Relaxed structures: P21/m ZrSe3(101) on I-42m Cu2CdSiTe4(103)

3 cells of ZrSe3(101) on 2 of Cu2CdSiTe4(103), with [010] along [3-1-1]; the film is strained by +3.3% and −1.0% in the plane and −0.5% along its normal. The learned potential PET-MAD placed the film on the substrate, for up to three pairs of terminations. DFT then relaxed up to 6 Å on each side of the interface, with the rest of the substrate held and the rest of the film rigid, and the same atoms of each slab alone.

The strained slab of P21/m ZrSe3(101) alone (90 Se and 30 Zr atoms), relaxed in r2SCAN+rVV10:
120
Lattice="3.0596 10.9083 0 -12.2386 0 0 0 0 38.4" pbc="T T F"
Se -3.207 1.539 6.644
Se -2.183 5.175 6.644
Se -1.165 8.811 6.644
Se -4.855 2.004 8.256
Se -3.834 5.64 8.253
Se -2.815 9.276 8.255
Zr -2.441 3.287 8.676
Zr -1.421 6.923 8.676
Zr -0.401 10.56 8.676
Se -1.368 1.024 9.629
Se -0.348 4.66 9.63
Se 0.672 8.297 9.629
Se -6.651 2.541 10.927
Se -5.631 6.177 10.927
Se -4.611 9.813 10.927
Se -3.313 3.533 11.248
Se -2.293 7.169 11.248
Se -1.274 10.805 11.248
Zr -2.218 1.255 12.345
Se 0.209 2.53 12.328
Zr -1.198 4.891 12.345
Se 1.229 6.167 12.328
Zr -0.178 8.527 12.345
Se 2.249 9.803 12.328
Zr -6.601 0.572 12.844
Se -8.029 2.939 12.788
Zr -5.581 4.208 12.844
Se -7.009 6.575 12.787
Zr -4.561 7.845 12.844
Se -5.989 10.211 12.788
Se -4.527 1.943 13.982
Se -3.508 5.579 13.982
Se -2.488 9.215 13.982
Se -1.1 2.889 14.246
Se -0.08 6.525 14.246
Se 0.94 10.161 14.246
Se -9.75 3.521 15.342
Se -8.73 7.157 15.342
Se -7.71 10.793 15.342
Se -7.335 0.835 15.603
Se -6.315 4.471 15.603
Se -5.295 8.107 15.603
Zr -5.27 2.195 16.747
Se -2.841 3.408 16.74
Zr -4.25 5.831 16.747
Se -1.821 7.044 16.74
Zr -3.231 9.467 16.747
Se -0.801 10.68 16.74
Zr -9.615 1.558 17.247
Zr -8.595 5.194 17.247
Zr -7.576 8.831 17.247
Se -12.045 0.363 17.259
Se -11.025 4 17.259
Se -10.005 7.636 17.259
Se -7.549 2.922 18.39
Se -6.529 6.558 18.39
Se -5.509 10.194 18.39
Se -5.141 0.232 18.654
Se -4.121 3.868 18.654
Se -3.101 7.504 18.654
Se -1.553 0.864 19.75
Se -0.533 4.5 19.75
Se 0.487 8.136 19.75
Se -10.356 1.815 20.011
Se -9.336 5.451 20.011
Se -8.317 9.087 20.011
Se -6.882 0.751 21.148
Se -5.862 4.387 21.148
Se -4.842 8.023 21.148
Zr -8.292 3.174 21.155
Zr -7.272 6.81 21.155
Zr -6.252 10.446 21.155
Se -2.828 1.343 21.666
Zr -0.398 2.538 21.655
Se -1.808 4.979 21.666
Zr 0.622 6.174 21.655
Se -0.788 8.615 21.666
Zr 1.642 9.81 21.655
Se -11.59 0.265 22.798
Se -10.57 3.901 22.798
Se -9.55 7.537 22.798
Se -8.162 1.211 23.061
Se -7.143 4.847 23.061
Se -6.123 8.483 23.061
Se -4.574 1.843 24.158
Se -3.554 5.479 24.158
Se -2.534 9.115 24.158
Se -1.139 2.794 24.419
Se -0.119 6.43 24.419
Se 0.901 10.066 24.419
Zr -0.095 0.531 25.565
Se -9.884 1.8 25.635
Zr 0.925 4.167 25.565
Se -8.864 5.436 25.635
Zr 1.944 7.803 25.565
Se -7.845 9.072 25.635
Se -5.902 2.222 26.056
Zr -3.476 3.487 26.055
Se -4.882 5.858 26.056
Zr -2.456 7.123 26.055
Se -3.863 9.494 26.056
Zr -1.436 10.759 26.055
Se -2.389 1.213 27.151
Se -1.369 4.849 27.151
Se -0.349 8.485 27.151
Se -11.26 2.198 27.485
Se -10.24 5.834 27.485
Se -9.22 9.47 27.485
Se -5.331 0.075 28.782
Se -4.312 3.712 28.782
Se -3.292 7.348 28.782
Zr -3.244 1.448 29.739
Zr -2.224 5.084 29.739
Zr -1.205 8.72 29.739
Se -0.831 2.739 30.152
Se 0.188 6.375 30.152
Se 1.208 10.011 30.152
Se -2.495 3.193 31.761
Se -1.475 6.829 31.761
Se -0.455 10.465 31.761
